Relaxed point defects in LiCo4P12 (Im-3)

Each is one defect in a periodic cell, named by the atoms that it adds and removes. Nearby atoms may have rearranged, and its site needn't be the most stable one. Unless it was free, the lattice is the bulk crystal's, which may come from another functional.

One interstitial H atom (Co4HLiP12), relaxed in r2SCAN with the lattice free:
18
Lattice="3.8853 3.8653 -3.9116 3.8853 3.8593 3.9056 3.8853 -3.8593 -3.9056" pbc="T T T"
Co 5.833 1.867 -5.683
P 7.771 1.014 -5.051
P 5.045 -1.253 -3.772
P 5.032 1.062 -3.78
P 7.771 0.999 -2.666
P 6.617 3.79 -2.627
P 8.925 3.79 -2.627
P 3.886 2.893 -1.986
Co 1.906 1.823 -1.858
Co 5.865 1.823 -1.858
Co 5.824 5.726 -1.777
P 2.72 -0.049 -0.987
P 5.052 -0.049 -0.987
Li 7.771 0.255 -0.268
H 3.886 2.375 0.072
P 6.612 2.606 0.133
P 6.625 4.921 0.126
P 3.886 2.637 1.473
